Relaxed structures from a DFT study of an As dangling bond (backed by one Al, one Ga and one In) near the interface of Al2O3 on As-terminated In0.5Ga0.5As(001)

They can include metastable forms and reference structures, such as a clean host or a free molecule. Learned potentials proposed many of the starting structures, and made any amorphous part.

A reaction's end (Al58As56Ga24H5In24O81, charge +1), relaxed in r2SCAN:
248
Lattice="11.849 0 0 0 11.7451 0 -0.5169 -0.4714 31.2563" pbc="T T T"
As 0.894 0.699 0.203
As 7.981 2.077 0.225
As 4.148 4.711 0.227
As 8.117 7.747 0.245
As 10.653 4.838 0.424
H 5.259 5.73 0.422
As 0.679 6.505 0.552
As 3.448 9.319 0.624
As 9.61 9.698 0.63
In 11.802 2.736 1.554
In 5.777 8.721 1.557
Ga 2.631 11.443 1.586
Ga 8.532 0.005 1.738
In 5.727 2.918 1.683
Ga 2.635 5.703 1.931
Ga 8.996 5.932 1.863
In 11.678 8.613 1.916
As 4.099 1.28 2.992
As 10.09 1.375 3.109
As 7.387 4.401 3.107
As 4.191 7.185 3.194
As 7.26 10.165 3.193
As 1.42 4.087 3.293
As 1.399 10.127 3.312
As 10.123 7.27 3.521
Ga 8.692 2.817 4.573
In 5.654 11.649 4.625
Ga 2.851 2.698 4.668
In 5.72 5.702 4.691
Ga 2.81 8.629 4.681
In 11.588 11.611 4.672
In 11.72 5.622 4.766
Ga 8.645 8.741 4.768
As 1.428 1.277 6.125
As 7.322 1.344 6.066
As 4.133 10.14 6.139
As 4.171 4.182 6.152
As 10.025 4.212 6.153
As 1.453 7.165 6.157
As 7.286 7.212 6.16
As 10.038 10.167 6.196
Ga 8.668 -0.103 7.589
In 5.766 2.752 7.634
In 11.679 2.76 7.587
Ga 2.796 5.679 7.585
Ga 8.675 5.735 7.59
In 11.665 8.639 7.602
In 5.717 8.685 7.641
Ga 2.764 11.569 7.618
As 4.145 1.287 9.089
As 10.063 1.312 9.053
As 1.415 4.247 9.055
As 7.332 4.271 9.082
As 4.13 7.153 9.055
As 10.043 7.185 9.071
As 1.41 10.104 9.086
As 7.336 10.165 9.075
In 11.656 -0.155 10.527
Ga 2.781 2.784 10.515
Ga 8.727 2.799 10.495
In 11.629 5.683 10.518
Ga 2.766 8.594 10.521
Ga 8.691 8.686 10.535
In 5.753 -0.152 10.586
In 5.703 5.714 10.556
As 1.388 1.358 11.973
As 7.373 1.385 11.994
As 4.126 4.223 12.044
As 10.081 4.187 12.021
As 1.367 7.139 11.983
As 7.307 7.201 11.988
As 4.176 10.029 11.966
As 10.081 10.138 12.02
Ga 2.791 -0.183 13.277
Ga 8.759 -0.05 13.441
Ga 8.667 5.684 13.371
In 5.804 2.821 13.523
Ga 2.679 5.656 13.464
In -0.189 8.621 13.475
In -0.161 2.776 13.569
In 5.744 8.617 13.559
As 4.157 1.214 14.753
As 1.428 10.211 14.788
As 3.997 7.119 14.92
As 9.965 7.116 14.85
As 7.422 10.232 14.851
As 7.322 4.407 15.026
As 10.13 1.314 15.103
As 1.407 4.211 15.119
Ga 8.774 8.75 16.291
Ga 2.849 8.855 16.283
In 5.638 11.491 16.315
Ga 2.824 2.492 16.381
Ga 8.686 2.884 16.394
In 11.572 5.791 16.418
In 5.517 5.719 16.53
In -0.104 11.478 16.558
As 6.597 7.947 17.51
As 0.731 7.985 17.512
As 2.158 0.479 17.686
As 7.324 1.309 17.729
As 4.595 3.53 17.703
H 8.447 0.279 17.786
As 10.604 9.466 17.907
As 4.703 9.589 17.877
As 10.014 4.553 18.228
H 1.033 7.665 18.963
Al 3.067 3.997 19.399
H 9.275 2.915 19.499
O 1.473 4.742 19.725
O 0.054 2.075 19.807
Al -0.099 3.852 19.844
O 6.912 5.852 19.808
Al 1.607 1.149 19.886
Al 6.973 7.824 19.893
O 9.737 -0.226 20.024
Al 8.657 5.64 19.993
Al 7.352 1.707 20.135
O 7.012 9.6 20.192
O 8.965 2.496 20.338
O 4.496 0.317 20.392
O 8.799 7.421 20.4
O 2.768 2.481 20.463
Al 10.909 0.833 20.642
O 3.853 5.183 20.558
Al 8.379 10.675 20.615
Al 5.642 10.782 20.585
O 6.032 2.747 20.735
Al 4.433 1.932 20.839
O 7.125 0.151 20.939
Al 5.515 5.723 20.855
Al 2.175 5.885 21.027
O 0.691 -0.007 21.091
O 5.518 7.492 21.081
O 2.68 7.577 21.387
O 11.221 3.953 21.566
O 8.779 4.883 21.618
O 0.42 6.473 21.564
Al 9.849 8.152 21.647
O -0.349 8.914 21.835
Al 9.46 3.195 22.045
Al 4.222 8.305 21.992
O 9.067 9.738 21.976
O 4.791 10.015 22.021
O 10.456 1.467 22.211
Al 1.123 7.942 22.325
Al 0.531 10.451 22.296
O 6.255 5.093 22.382
O 4.345 2.692 22.524
Al 6.218 3.29 22.463
O 2.002 4.854 22.522
O 7.853 2.48 22.623
Al 0.179 5.103 22.629
Al 7.919 5.836 22.881
O 1.881 9.553 22.947
Al 2.748 3.359 22.963
O 9.303 7.108 23.014
O 1.289 2.503 23.429
Al 11.404 2.169 23.477
Al 9.608 10.436 23.465
Al 4.815 10.991 23.57
O 5.917 0.754 23.707
O 4.092 7.755 23.701
O 11.286 10.899 23.7
O 10.118 3.317 23.801
O 8.464 -0.131 24.036
Al 7.54 1.39 23.978
O 1.265 7.436 24.038
O 3.56 0.542 24.122
O 7.048 7.11 24.185
O 6.117 3.154 24.29
O -0.328 5.323 24.331
O 8.245 4.947 24.43
O 6.11 10.017 24.425
Al 4.674 1.945 24.453
Al 2.571 8.661 24.523
O 3.269 3.348 24.717
Al 8.755 7.543 24.665
O 9.01 9.287 24.722
Al 5.369 7.196 24.776
O 3.751 10.003 24.825
Al 9.946 4.617 25.048
O -0.103 1.515 25.094
Al 6.649 4.609 25.124
Al 7.662 10.388 25.085
Al -0.166 -0.204 25.339
Al 1.531 2.425 25.312
O 5.115 5.497 25.282
Al 0.868 6.243 25.288
Al 3.007 -0.277 25.659
O 7.955 1.668 25.754
O 1.308 10.757 25.82
Al 3.618 4.664 25.894
O 2.487 5.945 25.937
O 9.639 6.713 25.922
Al 5.256 9.832 26.027
O 2.466 1.3 26.312
O 4.978 1.939 26.267
O 0.996 3.695 26.329
O 5.284 8.076 26.316
O 2.236 8.474 26.289
O 10.287 0.025 26.433
O 9.85 3.565 26.496
Al 9.6 1.741 26.55
Al 6.605 2.298 26.747
O 7.046 10.2 26.682
O 6.809 4.068 26.765
O 0.315 6.766 26.882
O 4.37 11.103 26.895
O 11.119 9.224 27.214
Al 10.569 7.508 27.259
Al 1.115 9.558 27.29
O 3.546 3.854 27.496
Al 2.138 7.002 27.492
Al 3.53 2.028 27.568
Al 10.625 10.81 27.938
Al 1.107 3.647 28.054
Al 5.197 7.602 28.053
O 9.426 1.913 28.336
Al 9.705 3.704 28.342
O 3.827 6.514 28.257
O 8.492 8.395 28.278
Al 7.707 9.952 28.316
O 0.478 11.12 28.302
O 6.937 1.967 28.406
Al 6.759 4.838 28.356
O 6.591 6.578 28.414
O 1.883 2.117 28.649
O 1.765 8.465 28.631
O 1.677 5.299 28.734
O 9.065 11.071 28.707
Al 4.764 11.2 28.668
O 11.365 4.069 28.764
O 8.461 4.903 28.787
O 10.371 6.709 28.847
O 4.696 9.148 28.773
O 4.493 1.319 28.911
Al 3.626 4.888 29.023
Al 8.465 6.825 29.121
O 6.562 11.118 29.061
Al 8.044 0.776 29.198
O 5.457 4.073 29.243
O 2.982 11.038 29.204
Al 1.548 0.436 29.347
Al -0.077 5.697 29.432
Al 3.047 9.274 29.58
Al 5.724 2.328 29.699
H 9.564 9.408 30.467

A reaction's end (Al58As56Ga24H5In24O81, charge +1), relaxed in r2SCAN:
248
Lattice="11.849 0 0 0 11.7451 0 -0.5169 -0.4714 31.2563" pbc="T T T"
As 0.894 0.715 0.22
As 7.969 2.076 0.23
As 4.15 4.73 0.242
As 8.117 7.755 0.261
As 10.672 4.876 0.437
H 5.263 5.752 0.417
As 0.698 6.539 0.553
As 3.452 9.339 0.636
As 9.607 9.712 0.639
In 11.812 2.763 1.558
In 5.787 8.741 1.559
Ga 2.641 11.467 1.591
Ga 8.533 0.023 1.745
In 5.735 2.946 1.688
Ga 2.644 5.735 1.941
Ga 9.008 5.962 1.876
In 11.689 8.644 1.915
As 4.107 1.309 2.998
As 10.093 1.404 3.113
As 7.398 4.428 3.112
As 4.202 7.215 3.205
As 7.261 10.191 3.205
As 1.428 4.118 3.303
As 1.408 10.155 3.319
As 10.137 7.306 3.529
In 5.662 -0.061 4.632
Ga 8.7 2.851 4.578
Ga 2.864 2.73 4.672
In 5.736 5.733 4.697
Ga 2.821 8.662 4.688
In 11.599 11.645 4.672
In 11.731 5.657 4.772
Ga 8.657 8.776 4.771
As 1.438 1.31 6.13
As 7.324 1.387 6.076
As 4.14 10.178 6.149
As 4.185 4.215 6.157
As 10.033 4.25 6.159
As 1.463 7.201 6.166
As 7.301 7.247 6.166
As 10.049 10.204 6.201
Ga 8.678 -0.057 7.584
In 11.691 2.798 7.584
Ga 2.812 5.714 7.583
Ga 8.691 5.777 7.599
In 5.732 8.725 7.639
In 11.677 8.679 7.609
Ga 2.772 11.606 7.627
In 5.774 2.795 7.653
As 4.144 7.193 9.05
As 4.143 1.332 9.108
As 10.072 1.355 9.05
As 1.427 4.285 9.052
As 7.349 4.316 9.097
As 10.058 7.229 9.087
As 1.416 10.146 9.101
As 7.349 10.214 9.071
In 11.654 -0.107 10.532
Ga 2.768 2.826 10.532
Ga 8.751 2.843 10.502
In 11.655 5.722 10.518
Ga 2.781 8.626 10.515
Ga 8.71 8.754 10.534
In 5.769 -0.105 10.582
In 5.722 5.771 10.559
As 1.35 1.417 12.004
As 7.393 1.428 11.996
As 10.119 4.225 12.031
As 4.131 4.277 12.033
As 1.384 7.183 11.991
As 7.317 7.284 11.982
As 4.184 10.072 11.952
As 10.09 10.198 12.045
Ga 2.765 -0.159 13.241
Ga 8.717 5.777 13.316
Ga 8.768 0.016 13.476
In 5.809 2.875 13.491
Ga 2.694 5.693 13.467
In -0.164 8.676 13.478
In 5.761 8.702 13.568
In -0.193 2.809 13.667
As 4.172 1.221 14.678
As 10.007 7.161 14.843
As 1.449 10.256 14.8
As 7.39 4.461 14.924
As 4.011 7.177 14.912
As 7.439 10.305 14.895
As 10.053 1.366 15.227
As 1.443 4.269 15.161
In 5.627 -0.16 16.34
Ga 2.831 2.447 16.3
Ga 8.846 8.804 16.291
Ga 2.877 8.899 16.299
In 5.71 5.862 16.383
Ga 8.598 3.011 16.51
In 11.547 5.809 16.468
In -0.071 -0.222 16.582
H 8.241 11.417 17.381
As 0.792 7.988 17.502
As 6.668 8.023 17.529
As 4.678 3.629 17.55
As 2.174 0.554 17.725
As 6.613 1.99 17.724
As 10.687 9.471 17.918
As 4.746 9.64 17.886
H 8.697 -0.21 17.965
As 10.011 4.528 18.21
H 1.112 7.691 18.953
Al 3.122 3.879 19.441
O 1.518 4.659 19.664
O 9.685 -0.262 19.835
O -0.001 2.019 19.773
Al -0.096 3.802 19.806
O 6.917 5.826 19.798
Al 6.984 7.791 19.918
Al 1.536 1.069 19.986
Al 8.665 5.603 19.991
Al 7.342 1.806 20.104
O 7.004 9.56 20.226
O 9.007 2.395 20.331
O 4.46 0.261 20.422
Al 10.379 1.187 20.387
O 8.809 7.392 20.394
O 2.795 2.425 20.475
O 3.876 5.133 20.515
Al 8.362 10.671 20.549
Al 5.63 10.75 20.564
O 7.107 0.171 20.771
O 5.964 2.747 20.786
Al 5.526 5.69 20.858
Al 4.413 1.836 20.962
Al 2.18 5.84 20.985
O 5.514 7.456 21.078
O 1.015 -0.06 21.21
O 2.688 7.522 21.375
O 11.224 3.905 21.529
O 0.429 6.418 21.526
O 8.771 4.851 21.616
Al 9.859 8.157 21.632
O -0.328 8.88 21.831
O 9.101 9.773 21.91
Al 9.411 3.146 22.005
Al 4.215 8.27 21.997
O 4.797 9.975 22.021
O 10.442 1.345 22.142
Al 1.121 7.884 22.327
Al 0.593 10.433 22.292
O 6.254 5.082 22.398
Al 6.191 3.285 22.504
O 2.012 4.818 22.485
O 7.812 2.48 22.644
O 4.321 2.655 22.591
Al 0.183 5.048 22.6
Al 7.933 5.815 22.891
Al 2.731 3.342 23.001
O 9.293 7.108 22.995
O 1.891 9.46 22.985
Al 11.408 2.046 23.389
O 1.269 2.498 23.426
Al 9.621 10.471 23.41
Al 4.797 10.954 23.57
O 5.899 0.735 23.699
O 10.118 3.202 23.742
O 4.101 7.711 23.706
O 11.306 10.857 23.698
O 8.46 -0.122 24.01
Al 7.518 1.381 23.986
O 1.265 7.34 24.034
O 3.55 0.505 24.135
O 7.061 7.065 24.203
O 6.099 3.141 24.326
O -0.353 5.254 24.306
O 8.269 4.896 24.425
O 6.109 10 24.419
Al 4.651 1.918 24.471
Al 2.566 8.599 24.524
O 3.245 3.332 24.743
Al 8.767 7.561 24.653
O 9.009 9.304 24.658
Al 5.379 7.173 24.788
O 3.746 9.961 24.836
O -0.108 1.457 25.049
Al 9.957 4.472 24.977
Al 6.663 4.602 25.139
Al 7.668 10.387 25.06
Al -0.173 -0.251 25.334
Al 1.486 2.392 25.311
O 5.12 5.478 25.305
Al 0.845 6.164 25.293
Al 2.994 -0.311 25.666
O 7.927 1.629 25.766
O 1.3 10.731 25.849
Al 3.623 4.642 25.909
O 2.472 5.904 25.949
O 9.612 6.782 25.943
Al 5.261 9.817 26.023
O 2.445 1.276 26.31
O 4.956 1.917 26.281
O 0.95 3.667 26.329
O 5.294 8.061 26.325
O 2.216 8.439 26.289
O 10.282 -0.005 26.436
O 9.843 3.505 26.47
Al 9.573 1.688 26.555
O 7.056 10.202 26.666
Al 6.583 2.28 26.753
O 6.813 4.048 26.777
O 0.305 6.721 26.884
O 4.366 11.08 26.898
O 11.114 9.205 27.229
Al 10.575 7.49 27.256
Al 1.107 9.537 27.299
O 3.526 3.831 27.507
Al 2.125 6.979 27.483
Al 3.503 2.006 27.57
Al 10.611 10.787 27.948
Al 1.083 3.628 28.054
Al 5.189 7.583 28.061
O 9.402 1.896 28.336
Al 9.687 3.684 28.313
O 3.814 6.494 28.256
O 8.441 8.399 28.326
Al 7.685 9.954 28.313
O 0.458 11.099 28.326
O 6.916 1.955 28.414
Al 6.749 4.814 28.371
O 6.577 6.552 28.434
O 1.858 2.097 28.649
O 1.756 8.44 28.636
O 1.661 5.266 28.748
O 9.049 11.065 28.711
Al 4.745 11.184 28.669
O 11.337 4.055 28.759
O 8.455 4.882 28.79
O 4.684 9.127 28.783
O 4.467 1.3 28.919
O 10.353 6.706 28.851
Al 3.6 4.872 29.028
Al 8.448 6.817 29.122
O 6.542 11.114 29.059
Al 8.027 0.768 29.202
O 2.962 11.017 29.2
O 5.439 4.052 29.25
Al 1.531 0.419 29.35
Al -0.105 5.679 29.439
Al 3.034 9.254 29.582
Al 5.7 2.309 29.701
H 9.544 9.428 30.472

A reaction's end (Al58As56Ga24H5In24O81, charge +1), relaxed in r2SCAN:
248
Lattice="11.849 0 0 0 11.7451 0 -0.5169 -0.4714 31.2563" pbc="T T T"
As 0.94 0.743 0.213
As 7.933 2.047 0.242
As 4.134 4.696 0.202
As 8.117 7.744 0.248
As 10.654 4.832 0.396
H 5.243 5.72 0.392
As 0.677 6.5 0.49
As 3.473 9.356 0.635
As 9.602 9.701 0.638
In 11.805 2.754 1.565
In 5.793 8.72 1.563
Ga 2.651 11.47 1.604
In 5.718 2.94 1.697
Ga 8.521 -0.003 1.759
Ga 2.625 5.708 1.905
Ga 9.008 5.942 1.852
In 11.695 8.61 1.883
As 4.103 1.304 3.025
As 10.086 1.387 3.116
As 7.392 4.42 3.115
As 4.184 7.19 3.188
As 7.252 10.169 3.223
As 1.415 4.114 3.305
As 1.395 10.136 3.307
As 10.136 7.287 3.513
Ga 8.693 2.836 4.583
Ga 2.847 2.726 4.686
In 5.719 5.721 4.698
Ga 2.808 8.643 4.681
In 11.59 11.623 4.676
In 5.657 11.667 4.652
In 11.719 5.649 4.782
Ga 8.655 8.752 4.776
As 1.421 1.298 6.143
As 7.324 1.369 6.091
As 4.17 4.208 6.176
As 10.023 4.236 6.172
As 1.453 7.19 6.178
As 7.287 7.232 6.176
As 4.124 10.157 6.157
As 10.039 10.186 6.216
Ga 8.67 -0.078 7.612
In 11.676 2.785 7.609
Ga 2.794 5.707 7.61
Ga 8.673 5.759 7.614
In 11.666 8.663 7.627
Ga 2.76 11.592 7.639
In 5.767 2.778 7.658
In 5.718 8.709 7.656
As 4.142 1.315 9.12
As 10.057 1.344 9.086
As 1.408 4.276 9.086
As 7.327 4.3 9.117
As 4.128 7.184 9.083
As 10.039 7.214 9.105
As 1.404 10.133 9.12
As 7.33 10.195 9.102
Ga 2.777 2.816 10.546
Ga 8.723 2.834 10.535
In 5.754 -0.12 10.62
In 11.647 -0.123 10.56
In 5.699 5.747 10.588
In 11.623 5.713 10.557
Ga 2.763 8.623 10.552
Ga 8.685 8.722 10.567
As 1.383 1.39 12.008
As 7.365 1.423 12.043
As 1.361 7.177 12.029
As 7.296 7.242 12.028
As 4.173 10.058 12.006
As 10.071 4.226 12.073
As 4.117 4.262 12.084
As 10.065 10.182 12.065
Ga 2.788 -0.153 13.311
Ga 8.652 5.734 13.419
Ga 8.756 0.002 13.5
Ga 2.668 5.689 13.511
In -0.202 8.665 13.512
In -0.162 2.806 13.61
In 5.795 2.866 13.569
In 5.739 8.656 13.609
As 4.128 1.263 14.795
As 1.412 10.265 14.835
As 9.957 7.167 14.898
As 7.403 10.285 14.916
As 4.003 7.137 14.988
As 7.314 4.448 15.081
As 10.132 1.365 15.167
As 1.391 4.256 15.17
Ga 2.741 8.817 16.302
Ga 8.791 8.82 16.342
In 5.638 -0.148 16.37
Ga 2.786 2.524 16.431
Ga 8.713 2.969 16.473
In 11.512 5.789 16.481
In -0.092 -0.216 16.63
In 5.518 5.729 16.62
As 0.702 7.975 17.558
As 6.575 8.003 17.563
H 8.454 0.341 17.714
As 2.136 0.571 17.805
As 7.345 1.37 17.765
As 4.581 3.495 17.778
As 4.651 9.627 17.861
As 10.626 9.504 17.975
As 9.984 4.547 18.258
H 1.062 7.701 19.003
Al 3.012 3.946 19.437
O 9.526 -0.179 19.725
O 1.407 4.651 19.744
O 6.885 5.928 19.826
Al -0.179 3.76 19.865
Al 6.92 7.894 19.946
O -0.011 1.969 19.954
Al 8.637 5.756 19.982
Al 1.553 1.07 20.08
Al 7.536 1.88 20.139
O 6.858 9.728 20.226
Al 5.173 10.469 20.251
O 4.814 0.386 20.359
O 8.745 7.545 20.413
Al 10.381 1.082 20.491
O 9.188 2.437 20.498
Al 8.296 10.704 20.548
O 2.773 2.466 20.62
O 3.82 5.17 20.55
Al 4.551 2.001 20.72
O 6.146 2.86 20.693
Al 5.477 5.758 20.863
Al 2.11 5.832 21.027
O 5.436 7.534 21.078
O 7.431 0.394 21.179
O 1.173 -0.123 21.28
O 2.602 7.504 21.391
O 11.167 3.873 21.601
O 8.764 5.015 21.611
O 0.365 6.388 21.589
Al 9.844 8.275 21.67
O -0.31 8.906 21.835
H 6.774 0.406 21.901
O 9.126 9.9 21.874
O 4.563 9.982 21.912
Al 9.369 3.382 22.026
Al 4.091 8.253 22.03
O 10.509 0.763 22.261
O 6.245 5.168 22.403
Al 1.057 7.845 22.393
Al 0.661 10.405 22.369
O 4.436 2.704 22.458
Al 6.203 3.373 22.452
O 1.988 4.769 22.492
Al 0.19 5.004 22.644
O 7.833 2.636 22.653
Al 2.732 3.216 22.745
Al 7.931 5.934 22.938
O 9.302 7.192 22.993
O 1.917 9.375 23.036
Al 9.746 10.891 23.209
Al 11.424 1.862 23.331
O 1.263 2.417 23.292
O 5.94 0.774 23.538
Al 4.77 10.959 23.472
O 10.117 3.019 23.684
O 4.095 7.677 23.721
O 11.42 10.753 23.806
O 8.476 0.065 23.992
Al 7.497 1.547 24.016
O 3.588 0.507 24.072
O 1.231 7.272 24.085
O 7.103 7.106 24.211
O 6.142 3.135 24.3
O -0.402 5.172 24.325
O 6.13 10.062 24.297
Al 4.665 1.939 24.385
O 8.316 4.875 24.398
O 9.064 9.474 24.508
O 3.253 3.298 24.592
Al 8.826 7.751 24.627
Al 2.574 8.548 24.562
Al 5.407 7.164 24.777
O 3.769 9.955 24.792
Al 9.964 4.307 24.919
Al 7.714 10.478 24.921
O -0.02 1.409 25.007
Al 6.699 4.6 25.128
Al 1.535 2.394 25.195
O 5.146 5.462 25.256
Al 0.835 6.054 25.334
Al -0.116 -0.28 25.396
Al 3.038 -0.309 25.632
O 7.901 1.661 25.811
Al 3.622 4.609 25.798
O 2.507 5.902 25.929
O 9.595 6.974 25.942
Al 5.318 9.847 25.932
O 1.373 10.735 25.912
O 2.481 1.296 26.233
O 4.97 1.923 26.211
O 1.007 3.704 26.217
O 5.334 8.093 26.288
O 2.248 8.432 26.317
O 10.329 0.036 26.472
O 9.864 3.451 26.456
O 7.103 10.246 26.545
Al 9.535 1.661 26.611
Al 6.558 2.299 26.785
O 6.819 4.062 26.768
O 4.412 11.087 26.843
O 0.317 6.689 26.911
Al 10.606 7.54 27.239
O 11.164 9.239 27.248
Al 1.157 9.553 27.337
O 3.551 3.834 27.426
Al 3.512 2.016 27.506
Al 2.165 6.974 27.475
Al 1.111 3.648 27.964
Al 5.218 7.613 28.03
Al 10.636 10.808 27.978
O 3.853 6.512 28.235
Al 7.696 10.004 28.215
Al 9.7 3.695 28.323
O 8.415 8.45 28.329
O 9.388 1.918 28.379
O 6.908 2.004 28.445
Al 6.763 4.833 28.359
O 6.599 6.57 28.404
O 0.478 11.121 28.355
O 1.863 2.114 28.576
Al 4.756 11.19 28.614
O 11.367 4.095 28.673
O 1.707 5.27 28.688
O 1.785 8.433 28.655
O 9.052 11.097 28.693
O 8.472 4.905 28.761
O 10.352 6.749 28.827
O 4.708 9.148 28.767
O 4.466 1.318 28.864
Al 3.634 4.873 28.965
O 6.552 11.151 28.974
Al 8.45 6.855 29.084
Al 8.003 0.778 29.214
O 5.429 4.08 29.22
O 2.981 11.023 29.16
Al 1.563 0.449 29.335
Al -0.071 5.725 29.341
Al 3.068 9.264 29.583
Al 5.663 2.331 29.708
H 9.506 9.444 30.465

A reaction's end (Al58As56Ga24H5In24O81, charge +1), relaxed in r2SCAN:
248
Lattice="11.849 0 0 0 11.7451 0 -0.5169 -0.4714 31.2563" pbc="T T T"
As 0.915 0.728 0.23
As 7.95 2.063 0.25
As 4.14 4.721 0.229
As 8.119 7.75 0.265
As 10.665 4.864 0.426
H 5.252 5.743 0.409
As 0.689 6.528 0.528
As 3.464 9.351 0.641
As 9.606 9.709 0.646
In 11.812 2.766 1.565
In 5.794 8.735 1.559
Ga 2.649 11.472 1.603
In 5.73 2.947 1.697
Ga 8.529 0.012 1.758
Ga 2.635 5.732 1.93
Ga 9.011 5.959 1.873
In 11.695 8.634 1.903
As 4.108 1.312 3.012
As 10.092 1.402 3.116
As 7.397 4.43 3.116
As 4.198 7.21 3.198
As 7.257 10.185 3.217
As 1.425 4.122 3.307
As 1.406 10.15 3.317
As 10.141 7.304 3.527
In 5.662 -0.062 4.642
Ga 8.699 2.85 4.579
Ga 2.861 2.734 4.678
In 5.732 5.734 4.697
Ga 2.819 8.658 4.685
In 11.599 11.641 4.672
In 11.73 5.66 4.778
Ga 8.659 8.772 4.773
As 1.435 1.31 6.133
As 7.326 1.386 6.082
As 4.184 4.217 6.163
As 10.031 4.25 6.163
As 1.464 7.201 6.172
As 7.299 7.246 6.169
As 4.136 10.175 6.151
As 10.049 10.202 6.205
Ga 8.679 -0.059 7.589
In 11.688 2.797 7.588
Ga 2.811 5.715 7.589
Ga 8.688 5.776 7.601
In 5.731 8.725 7.641
In 11.677 8.679 7.612
Ga 2.769 11.605 7.629
In 5.773 2.794 7.656
As 4.141 1.33 9.11
As 10.072 1.353 9.058
As 1.424 4.286 9.057
As 7.348 4.315 9.101
As 4.143 7.194 9.057
As 10.055 7.229 9.09
As 1.414 10.147 9.105
As 7.347 10.213 9.076
In 11.654 -0.109 10.54
Ga 2.766 2.825 10.533
Ga 8.75 2.844 10.507
In 11.651 5.724 10.523
Ga 2.778 8.628 10.521
Ga 8.707 8.752 10.539
In 5.766 -0.105 10.586
In 5.721 5.769 10.562
As 1.352 1.417 12.01
As 7.389 1.43 11.999
As 10.118 4.226 12.038
As 4.127 4.276 12.036
As 1.378 7.186 11.999
As 7.317 7.28 11.989
As 4.18 10.073 11.958
As 10.087 10.195 12.053
Ga 2.764 -0.158 13.251
Ga 8.717 5.776 13.326
Ga 8.763 0.016 13.476
In 5.804 2.875 13.495
Ga 2.689 5.693 13.467
In -0.17 8.674 13.493
In 5.754 8.695 13.569
In -0.191 2.81 13.67
As 4.172 1.224 14.691
As 1.44 10.264 14.81
As 7.382 4.461 14.934
As 4.004 7.17 14.915
As 10.005 7.151 14.863
As 7.43 10.301 14.888
As 10.052 1.371 15.225
As 1.443 4.272 15.169
In 5.628 -0.162 16.348
Ga 2.84 2.463 16.307
Ga 8.837 8.806 16.294
Ga 2.868 8.896 16.293
In 5.701 5.86 16.395
Ga 8.588 3.003 16.508
In 11.547 5.797 16.493
In -0.082 -0.213 16.593
H 8.27 11.421 17.245
As 0.785 7.988 17.511
As 6.649 8.034 17.522
As 4.694 3.617 17.576
As 2.149 0.593 17.741
As 6.64 1.978 17.761
H 8.68 -0.175 17.855
As 10.683 9.477 17.924
As 4.719 9.642 17.877
As 10.003 4.514 18.245
H 1.11 7.701 18.964
Al 3.111 3.856 19.448
O 9.581 -0.19 19.688
O 1.494 4.607 19.683
Al -0.118 3.74 19.831
O 6.909 5.876 19.807
O -0.001 1.951 19.917
Al 6.949 7.827 19.915
Al 1.577 1.035 20.035
Al 8.667 5.706 19.979
Al 7.372 1.814 20.161
O 6.965 9.593 20.206
O 4.457 0.282 20.39
O 8.794 7.482 20.39
Al 10.374 1.096 20.465
O 2.799 2.423 20.524
O 9.069 2.361 20.476
O 3.867 5.126 20.509
Al 8.332 10.692 20.477
Al 5.612 10.77 20.589
O 7.094 0.188 20.815
O 5.974 2.775 20.782
Al 5.508 5.727 20.86
Al 4.439 1.847 20.958
Al 2.164 5.809 20.987
O 5.477 7.491 21.07
O 1.147 -0.125 21.252
O 2.67 7.483 21.379
O 0.414 6.369 21.532
O 11.168 3.849 21.558
O 8.756 4.967 21.614
Al 9.855 8.257 21.647
O -0.286 8.876 21.818
O 9.159 9.903 21.833
Al 9.325 3.319 22.001
Al 4.168 8.287 22.009
O 4.767 9.993 22.021
O 10.486 0.792 22.245
Al 1.108 7.834 22.343
Al 0.672 10.39 22.342
O 6.241 5.129 22.405
Al 6.15 3.34 22.504
O 1.998 4.772 22.478
O 7.777 2.564 22.635
O 4.334 2.662 22.589
Al 0.184 4.997 22.601
Al 7.928 5.905 22.932
Al 2.707 3.282 22.961
O 9.295 7.175 22.976
O 1.957 9.381 22.997
Al 9.738 10.869 23.19
Al 11.403 1.86 23.341
O 1.236 2.443 23.375
Al 4.798 10.96 23.574
O 5.883 0.762 23.698
O 10.095 3.023 23.661
O 4.115 7.692 23.713
O 11.418 10.748 23.773
O 8.472 0.034 23.985
Al 7.468 1.486 24.008
O 1.246 7.284 24.048
O 3.54 0.498 24.138
O 7.099 7.082 24.21
O 6.107 3.148 24.333
O -0.394 5.17 24.297
O 8.304 4.859 24.396
O 6.149 10.034 24.38
Al 4.635 1.918 24.476
Al 2.59 8.554 24.546
O 9.072 9.455 24.498
Al 8.82 7.732 24.612
O 3.221 3.313 24.714
Al 5.41 7.179 24.788
O 3.775 9.947 24.843
Al 9.96 4.307 24.903
O -0.082 1.382 25.026
Al 7.737 10.46 24.966
Al 6.689 4.61 25.145
Al 1.47 2.354 25.289
O 5.134 5.479 25.295
Al 0.812 6.105 25.303
Al -0.153 -0.321 25.386
Al 3.02 -0.327 25.681
O 7.892 1.646 25.803
Al 3.624 4.631 25.879
O 2.457 5.876 25.941
O 9.577 6.96 25.94
O 1.345 10.716 25.911
Al 5.337 9.84 25.996
O 2.452 1.269 26.308
O 4.945 1.941 26.284
O 0.933 3.647 26.296
O 5.343 8.082 26.318
O 2.23 8.412 26.304
O 9.85 3.447 26.441
O 10.293 -0.005 26.47
Al 9.534 1.646 26.589
O 7.133 10.242 26.598
Al 6.561 2.296 26.79
O 6.819 4.061 26.782
O 0.288 6.704 26.886
O 4.418 11.086 26.883
Al 10.577 7.53 27.249
O 11.143 9.228 27.257
Al 1.134 9.53 27.33
O 3.515 3.836 27.49
Al 2.127 6.958 27.48
Al 3.492 2.013 27.568
Al 1.086 3.638 28.025
Al 10.625 10.798 27.99
Al 5.204 7.596 28.052
O 3.831 6.497 28.235
Al 9.687 3.685 28.299
Al 7.702 9.989 28.266
O 9.383 1.906 28.358
O 6.904 1.988 28.449
Al 6.755 4.824 28.377
O 6.587 6.561 28.438
O 8.424 8.432 28.354
O 0.467 11.112 28.361
O 1.854 2.111 28.642
O 11.337 4.076 28.723
O 1.666 5.282 28.72
O 1.771 8.425 28.651
O 9.056 11.087 28.735
Al 4.752 11.188 28.656
O 8.466 4.89 28.775
O 10.346 6.733 28.841
O 4.697 9.132 28.786
O 4.458 1.309 28.917
Al 3.613 4.878 29.009
O 6.55 11.135 29.018
Al 8.446 6.839 29.11
Al 8.008 0.775 29.222
O 5.428 4.07 29.243
O 2.97 11.016 29.181
Al 1.546 0.432 29.358
Al -0.106 5.703 29.4
Al 3.05 9.254 29.586
Al 5.674 2.326 29.723
H 9.523 9.438 30.476
